Relaxed structures from a DFT study of these cases:
- MoO2Cl2 adsorbed on a full inhibitor layer of trimethoxy(phenyl)silane (bound by SiPh(OMe)3 → SiC9H13O3* + ½ H2; 1.3 per nm²) on bare Mo(110)
- the reaction MoO2Cl2 → MoO2Cl* + Cl* at a full inhibitor layer of trimethoxy(phenyl)silane (bound by SiPh(OMe)3 → SiC9H13O3* + ½ H2; 1.3 per nm²) on bare Mo(110)
- MoO2Cl2 adsorbed on a full inhibitor layer of trimethoxy(phenyl)silane (bound by SiPh(OMe)3 → SiC9H13O3* + ½ H2; 1.3 per nm²), less one molecule per cell, on bare Mo(110)
- the reaction MoO2Cl2 → MoO2Cl* + Cl* at a full inhibitor layer of trimethoxy(phenyl)silane (bound by SiPh(OMe)3 → SiC9H13O3* + ½ H2; 1.3 per nm²), less one molecule per cell, on bare Mo(110)

They can include metastable forms and reference structures, such as a clean host or a free molecule. Learned potentials proposed many of the starting structures, and made any amorphous part.

A slab (C9Cl2H13Mo89O5Si), relaxed in r2SCAN+rVV10 with the first 44 atoms held:
119
Lattice="12.9631 0 0 -6.1003 11.8623 0 0 0 25" pbc="T T F"
Mo 6.482 0 6
Mo 9.15 0.539 6
Mo 11.819 1.078 6
Mo 1.525 1.618 6
Mo 4.194 2.157 6
Mo 6.863 2.696 6
Mo 9.532 3.235 6
Mo -0.762 3.774 6
Mo 1.906 4.314 6
Mo 4.575 4.853 6
Mo 7.244 5.392 6
Mo -3.05 5.931 6
Mo -0.381 6.47 6
Mo 2.288 7.01 6
Mo 4.957 7.549 6
Mo 7.625 8.088 6
Mo -2.669 8.627 6
Mo 0 9.166 6
Mo 2.669 9.706 6
Mo 5.338 10.245 6
Mo -4.957 10.784 6
Mo -2.288 11.323 6
Mo 0 0 8.223
Mo 2.669 0.539 8.223
Mo 5.338 1.078 8.223
Mo 8.007 1.618 8.223
Mo 10.676 2.157 8.223
Mo 0.381 2.696 8.223
Mo 3.05 3.235 8.223
Mo 5.719 3.774 8.223
Mo 8.388 4.314 8.223
Mo -1.906 4.853 8.223
Mo 0.763 5.392 8.223
Mo 3.431 5.931 8.223
Mo 6.1 6.47 8.223
Mo 8.769 7.01 8.223
Mo -1.525 7.549 8.223
Mo 1.144 8.088 8.223
Mo 3.813 8.627 8.223
Mo 6.482 9.166 8.223
Mo -3.813 9.706 8.223
Mo -1.144 10.245 8.223
Mo 1.525 10.784 8.223
Mo 4.194 11.323 8.223
Mo 11.83 1.071 10.437
Mo 6.864 2.682 10.446
Mo 9.496 3.265 10.432
Mo 7.621 8.071 10.433
Mo -4.949 10.748 10.445
Mo -2.29 11.321 10.441
Mo 9.153 0.54 10.466
Mo 1.511 1.591 10.456
Mo 4.194 2.153 10.451
Mo -0.773 3.783 10.463
Mo 1.897 4.312 10.455
Mo 4.583 4.856 10.484
Mo 7.234 5.387 10.461
Mo 9.916 5.921 10.457
Mo -0.394 6.476 10.459
Mo 2.286 7.002 10.454
Mo 4.944 7.566 10.458
Mo -2.666 8.613 10.471
Mo 0.009 9.171 10.458
Mo 2.687 9.709 10.474
Mo 5.35 10.275 10.471
Mo 0.384 11.852 10.46
Mo 2.691 0.542 12.587
Mo 5.32 1.042 12.562
Mo 7.969 1.553 12.579
Mo 10.634 2.153 12.557
Mo 2.984 3.219 12.586
Mo 8.368 4.257 12.553
Mo -1.863 4.902 12.618
Mo 0.754 5.398 12.613
Mo -1.494 7.556 12.59
Mo 1.142 8.112 12.593
Mo 3.803 8.621 12.577
Mo -3.758 9.727 12.58
Mo -1.146 10.233 12.607
Mo 1.524 10.775 12.599
Mo 0.355 2.726 12.733
Mo 5.717 3.722 12.67
Mo 3.4 5.902 12.669
Mo 6.083 6.428 12.693
Mo 8.743 7.025 12.668
Mo 6.488 9.122 12.659
Mo 4.192 11.378 12.737
Mo -6.048 11.809 12.713
C 2.466 4.782 14.409
Cl 10.076 3.666 14.605
C 8.106 8.678 14.633
Mo 11.971 1.249 14.694
O 0.112 2.732 14.728
C 5.74 7.956 14.727
O -5.771 11.832 14.685
H 2.696 3.743 14.753
C 7.582 6.274 14.793
C 6.707 9.005 14.835
O 5.466 3.784 14.926
H 1.507 5.032 14.897
O 3.473 5.716 14.907
C 6.145 6.552 14.863
C 8.563 7.315 14.857
H -4.147 9.473 14.91
H 4.719 8.203 15.036
H 7.893 5.287 15.125
H -3.449 7.132 15.342
H 6.435 9.952 15.278
Cl 4.05 11.601 15.338
H 5.071 1.819 15.415
Si 4.996 5.288 15.451
H 6.757 2.351 15.661
C 5.71 2.631 15.771
H 5.477 2.884 16.804
O 4.873 5.088 17.063
H 3.505 6.517 17.711
H 5.216 7.007 17.8
C 4.52 6.172 17.921
H 4.571 5.813 18.948
